Relaxed structures: P63/mmc C(0001) on Pnma YF3(010)

11 cells of C(0001) on 2 of YF3(010), with [5-4-10] along [100]; the film is strained by +0.7% and −4.5% in the plane and −0.5% along its normal. The learned potential PET-MAD placed the film on the substrate, for up to three pairs of terminations. DFT then relaxed up to 6 Å on each side of the interface, with the rest of the substrate held and the rest of the film rigid, and the same atoms of each slab alone.

The interface (C88F72Y24), relaxed in r2SCAN+rVV10:
184
Lattice="0 6.3697 0 -8.6792 0 0 0 0 48" pbc="T T F"
F -4.939 1.006 7.409
F -0.599 1.006 7.409
F -5.91 4.191 7.409
F -1.571 4.191 7.409
F -6.954 0.131 8.633
F -2.614 0.131 8.633
F -8.231 3.318 8.633
F -3.891 3.318 8.633
Y -6.168 2.375 8.677
Y -1.828 2.375 8.677
Y -4.68 5.559 8.676
Y -0.341 5.559 8.676
F -4.889 1.052 9.993
F -0.55 1.052 9.993
F -5.959 4.237 9.995
F -1.619 4.237 9.995
F -7.028 2.14 10.828
F -2.689 2.14 10.828
F -8.159 5.327 10.828
F -3.819 5.327 10.828
Y -8.407 0.836 12.12
Y -4.067 0.836 12.12
F -4.709 3.051 12.129
F -0.369 3.051 12.129
Y -6.786 4.021 12.12
Y -2.446 4.021 12.12
F -6.138 6.234 12.129
F -1.799 6.234 12.129
F -7.02 2.127 13.408
F -2.68 2.127 13.408
F -8.169 5.311 13.408
F -3.829 5.311 13.408
F -4.85 1.058 14.271
F -0.511 1.058 14.271
F -5.999 4.243 14.271
F -1.659 4.243 14.271
F -6.879 0.134 15.548
F -2.539 0.134 15.548
Y -6.238 2.351 15.548
Y -1.898 2.351 15.548
F -8.31 3.319 15.548
F -3.97 3.319 15.548
Y -4.611 5.535 15.548
Y -0.272 5.535 15.548
F -4.85 1.058 16.826
F -0.511 1.058 16.826
F -5.999 4.243 16.826
F -1.659 4.243 16.826
F -7.02 2.127 17.688
F -2.68 2.127 17.688
F -8.169 5.311 17.688
F -3.829 5.311 17.688
Y -8.408 0.834 18.966
Y -4.068 0.834 18.966
F -4.709 3.051 18.966
F -0.369 3.051 18.966
Y -6.781 4.019 18.966
Y -2.441 4.019 18.966
F -6.14 6.236 18.966
F -1.801 6.236 18.966
F -7.02 2.127 20.244
F -2.68 2.127 20.244
F -8.169 5.311 20.244
F -3.829 5.311 20.244
F -4.85 1.058 21.106
F -0.511 1.058 21.106
F -5.999 4.243 21.106
F -1.659 4.243 21.106
F -6.884 0.14 22.382
F -2.545 0.14 22.382
Y -6.225 2.356 22.386
Y -1.885 2.356 22.385
F -8.303 3.324 22.382
F -3.964 3.324 22.382
Y -4.623 5.541 22.386
Y -0.283 5.541 22.386
F -4.871 1.042 23.689
F -0.531 1.042 23.689
F -5.976 4.228 23.689
F -1.636 4.228 23.688
F -7.068 2.132 24.505
F -2.727 2.132 24.504
F -8.118 5.317 24.504
F -3.78 5.317 24.505
Y -8.33 0.798 25.825
Y -3.989 0.799 25.826
Y -6.855 3.983 25.825
Y -2.515 3.983 25.822
F -4.786 3.047 25.879
F -0.447 3.045 25.88
F -6.058 6.231 25.883
F -1.719 6.234 25.878
F -7.099 2.163 27.074
F -2.761 2.165 27.073
F -8.087 5.346 27.074
F -3.74 5.35 27.074
C -2.437 0.854 29.945
C -3.761 1.236 29.948
C -1.396 1.814 29.941
C -1.649 3.171 29.943
C -0.607 4.131 29.943
C -0.858 5.489 29.946
C -8.495 0.079 29.95
C -4.804 0.276 29.956
C -6.13 0.658 29.962
C -0.07 1.436 29.951
C -6.383 2.014 29.972
C -7.707 2.396 29.967
C -4.015 2.592 29.953
C -5.34 2.972 29.962
C -2.974 3.552 29.953
C -7.96 3.751 29.954
C -5.593 4.33 29.96
C -6.918 4.711 29.957
C -3.227 4.908 29.966
C -4.551 5.289 29.965
C -2.184 5.867 29.953
C -7.171 6.068 29.959
C -4.768 0.33 33.297
C -1.078 0.528 33.294
C -2.402 0.91 33.295
C -7.387 1.106 33.298
C -0.033 1.484 33.296
C -5.022 1.687 33.298
C -6.347 2.067 33.299
C -2.655 2.267 33.294
C -3.98 2.646 33.297
C -0.286 2.841 33.295
C -1.61 3.224 33.294
C -6.601 3.424 33.299
C -7.926 3.803 33.297
C -4.232 4.003 33.297
C -5.557 4.382 33.298
C -1.865 4.581 33.294
C -3.189 4.962 33.296
C -8.178 5.16 33.296
C -0.823 5.541 33.295
C -5.809 5.739 33.298
C -7.134 6.118 33.298
C -3.443 6.319 33.296
C -8.488 0.051 36.646
C -4.796 0.251 36.646
C -6.121 0.63 36.646
C -2.429 0.83 36.646
C -3.754 1.209 36.646
C -0.062 1.409 36.646
C -1.387 1.788 36.646
C -6.374 1.988 36.646
C -7.699 2.367 36.646
C -4.007 2.567 36.646
C -5.332 2.946 36.646
C -1.64 3.146 36.646
C -2.965 3.525 36.646
C -7.952 3.725 36.646
C -0.598 4.104 36.646
C -5.585 4.304 36.646
C -6.91 4.683 36.646
C -3.218 4.883 36.646
C -4.543 5.262 36.646
C -0.851 5.462 36.646
C -2.175 5.841 36.646
C -7.163 6.042 36.646
C -4.771 0.282 40.225
C -1.079 0.482 40.225
C -2.404 0.861 40.225
C -7.391 1.061 40.225
C -0.037 1.44 40.225
C -5.024 1.64 40.225
C -6.349 2.019 40.225
C -2.657 2.219 40.225
C -3.982 2.598 40.225
C -0.29 2.798 40.225
C -1.615 3.177 40.225
C -6.602 3.377 40.225
C -7.927 3.756 40.225
C -4.235 3.956 40.225
C -5.56 4.335 40.225
C -1.868 4.535 40.225
C -3.193 4.914 40.225
C -8.18 5.114 40.225
C -0.826 5.493 40.225
C -5.813 5.693 40.225
C -7.138 6.072 40.225
C -3.446 6.272 40.225
